Relaxed structures: AgTlO2

The amount of Au in AgTlO2 was varied, by putting it in place of one Ag atom in cells of 64, 36 and 16 atoms. In each cell the atoms and the lattice relaxed.

AgTlO2 (R-3m), relaxed in SCAN (VASP):
{"group": "R-3m", "cell": {"a": 3.425, "c": 19.151}, "sites": [["Ag", "3b", 0, 0, 0.5], ["O", "6c", 0, 0, 0.3926], ["Tl", "3a", 0, 0, 0]]}

AgTlO2 (R-3m), relaxed in HSE06 (our DFT code):
{"group": "R-3m", "cell": {"a": 3.429, "c": 19.095}, "sites": [["Ag", "3b", 0, 0, 0.5], ["O", "6c", 0, 0, 0.3912], ["Tl", "3a", 0, 0, 0]]}

Au substituting for Ag in AgTlO2 (R-3m), 6.25% Au, relaxed in r2SCAN (our DFT code):
{"group": "R-3m", "cell": {"a": 13.714, "c": 19.185}, "sites": [["Ag", "9d", 0, 0.5, 0.5], ["Ag", "18g", 0, 0.2489, 0.5], ["Ag", "18h", 0.0824, 0.1649, 0.1672], ["Au", "3b", 0, 0, 0.5], ["O", "6c", 0, 0, 0.3951], ["O", "18h", 0.0006, 0.5003, 0.6079], ["O", "18h", 0.0824, 0.1649, 0.2754], ["O", "18h", 0.0832, 0.1664, 0.0591], ["O", "36i", 0.0002, 0.2502, 0.3918], ["Tl", "3a", 0, 0, 0], ["Tl", "9e", 0, 0.5, 0], ["Tl", "18f", 0, 0.2497, 0], ["Tl", "18h", 0.0837, 0.1674, 0.666]]}

Au substituting for Ag in AgTlO2 (R-3m), 6.25% Au, relaxed in PBEsol (our DFT code):
{"group": "R-3m", "cell": {"a": 13.706, "c": 19.048}, "sites": [["Ag", "9d", 0, 0.5, 0.5], ["Ag", "18g", 0, 0.2485, 0.5], ["Ag", "18h", 0.0825, 0.165, 0.167], ["Au", "3b", 0, 0, 0.5], ["O", "6c", 0, 0, 0.3952], ["O", "18h", 0.0006, 0.5003, 0.6073], ["O", "18h", 0.0826, 0.1652, 0.2746], ["O", "18h", 0.0832, 0.1665, 0.0596], ["O", "36i", 0.0002, 0.2501, 0.3925], ["Tl", "3a", 0, 0, 0], ["Tl", "9e", 0, 0.5, 0], ["Tl", "18f", 0, 0.2497, 0], ["Tl", "18h", 0.0837, 0.1674, 0.6663]]}

Au substituting for Ag in AgTlO2 (R-3m), 6.25% Au, relaxed in HSE06 (our DFT code):
{"group": "R-3m", "cell": {"a": 13.722, "c": 19.077}, "sites": [["Ag", "9d", 0, 0.5, 0.5], ["Ag", "18g", 0, 0.248, 0.5], ["Ag", "18h", 0.0824, 0.1649, 0.1672], ["Au", "3b", 0, 0, 0.5], ["O", "6c", 0, 0, 0.3947], ["O", "18h", 0.0007, 0.5004, 0.6088], ["O", "18h", 0.0823, 0.1647, 0.2763], ["O", "18h", 0.0832, 0.1664, 0.0582], ["O", "36i", 0.0002, 0.2501, 0.3909], ["Tl", "3a", 0, 0, 0], ["Tl", "9e", 0, 0.5, 0], ["Tl", "18f", 0, 0.2497, 0], ["Tl", "18h", 0.0837, 0.1674, 0.666]]}

Au substituting for Ag in AgTlO2 (R-3m), 11.1% Au, relaxed in r2SCAN (our DFT code):
{"group": "C2/m", "cell": {"a": 12.933, "b": 10.291, "c": 10.176, "beta": 120.09}, "sites": [["Ag", "4h", 0, 0.3372, 0.5], ["Ag", "4i", 0.1663, 0.5, 0.8305], ["Ag", "8j", 0.1667, 0.166, 0.8331], ["Au", "2c", 0, 0, 0.5], ["O", "4i", 0.0238, 0.5, 0.8696], ["O", "4i", 0.1397, 0, 0.465], ["O", "4i", 0.1894, 0, 0.2055], ["O", "8j", 0.0226, 0.1664, 0.8695], ["O", "8j", 0.1457, 0.3353, 0.4652], ["O", "8j", 0.1887, 0.3336, 0.2024], ["Tl", "2a", 0, 0, 0], ["Tl", "4g", 0, 0.3336, 0], ["Tl", "4i", 0.1669, 0.5, 0.332], ["Tl", "8j", 0.1652, 0.1675, 0.3333]]}

Au substituting for Ag in AgTlO2 (R-3m), 11.1% Au, relaxed in PBEsol (our DFT code):
{"group": "C2/m", "cell": {"a": 12.848, "b": 10.284, "c": 10.144, "beta": 119.84}, "sites": [["Ag", "4h", 0, 0.3375, 0.5], ["Ag", "4i", 0.166, 0.5, 0.8304], ["Ag", "8j", 0.1663, 0.1657, 0.8325], ["Au", "2c", 0, 0, 0.5], ["O", "4i", 0.0244, 0.5, 0.8693], ["O", "4i", 0.1397, 0, 0.4651], ["O", "4i", 0.1903, 0, 0.2047], ["O", "8j", 0.0233, 0.1664, 0.869], ["O", "8j", 0.1445, 0.335, 0.4653], ["O", "8j", 0.1898, 0.3337, 0.2021], ["Tl", "2a", 0, 0, 0], ["Tl", "4g", 0, 0.3335, 0], ["Tl", "4i", 0.1667, 0.5, 0.3321], ["Tl", "8j", 0.1657, 0.1675, 0.3332]]}

Au substituting for Ag in AgTlO2 (R-3m), 11.1% Au, relaxed in HSE06 (our DFT code):
{"group": "C2/m", "cell": {"a": 12.866, "b": 10.295, "c": 10.157, "beta": 119.86}, "sites": [["Ag", "4h", 0, 0.3341, 0.5], ["Ag", "4i", 0.1668, 0.5, 0.8316], ["Ag", "8j", 0.1659, 0.165, 0.8314], ["Au", "2c", 0, 0, 0.5], ["O", "4i", 0.0228, 0.5, 0.8701], ["O", "4i", 0.1404, 0, 0.4648], ["O", "4i", 0.1883, 0, 0.2058], ["O", "8j", 0.0212, 0.1663, 0.8695], ["O", "8j", 0.147, 0.3352, 0.4649], ["O", "8j", 0.1875, 0.3338, 0.2027], ["Tl", "2a", 0, 0, 0], ["Tl", "4g", 0, 0.3336, 0], ["Tl", "4i", 0.1667, 0.5, 0.332], ["Tl", "8j", 0.1653, 0.1675, 0.3332]]}

Au substituting for Ag in AgTlO2 (R-3m), 25% Au, relaxed in r2SCAN (our DFT code):
{"group": "R-3m", "cell": {"a": 6.863, "c": 19.145}, "sites": [["Ag", "9d", 0, 0.5, 0.5], ["Au", "3b", 0, 0, 0.5], ["O", "6c", 0, 0, 0.3951], ["O", "18h", 0.0023, 0.5011, 0.3911], ["Tl", "3a", 0, 0, 0], ["Tl", "9e", 0, 0.5, 0]]}

Au substituting for Ag in AgTlO2 (R-3m), 25% Au, relaxed in PBEsol (our DFT code):
{"group": "R-3m", "cell": {"a": 6.858, "c": 19.021}, "sites": [["Ag", "9d", 0, 0.5, 0.5], ["Au", "3b", 0, 0, 0.5], ["O", "6c", 0, 0, 0.3952], ["O", "18h", 0.0018, 0.5009, 0.3919], ["Tl", "3a", 0, 0, 0], ["Tl", "9e", 0, 0.5, 0]]}

Au substituting for Ag in AgTlO2 (R-3m), 25% Au, relaxed in SCAN (VASP):
{"group": "R-3m", "cell": {"a": 6.865, "c": 19.056}, "sites": [["Ag", "9e", 0, 0.5, 0], ["Au", "3a", 0, 0, 0], ["O", "6c", 0, 0, 0.1044], ["O", "18h", 0.0024, 0.5012, 0.8913], ["Tl", "3b", 0, 0, 0.5], ["Tl", "9d", 0, 0.5, 0.5]]}

Au substituting for Ag in AgTlO2 (R-3m), 25% Au, relaxed in HSE06 (our DFT code):
{"group": "R-3m", "cell": {"a": 6.867, "c": 19.035}, "sites": [["Ag", "9d", 0, 0.5, 0.5], ["Au", "3b", 0, 0, 0.5], ["O", "6c", 0, 0, 0.3946], ["O", "18h", 0.0026, 0.5013, 0.3901], ["Tl", "3a", 0, 0, 0], ["Tl", "9e", 0, 0.5, 0]]}
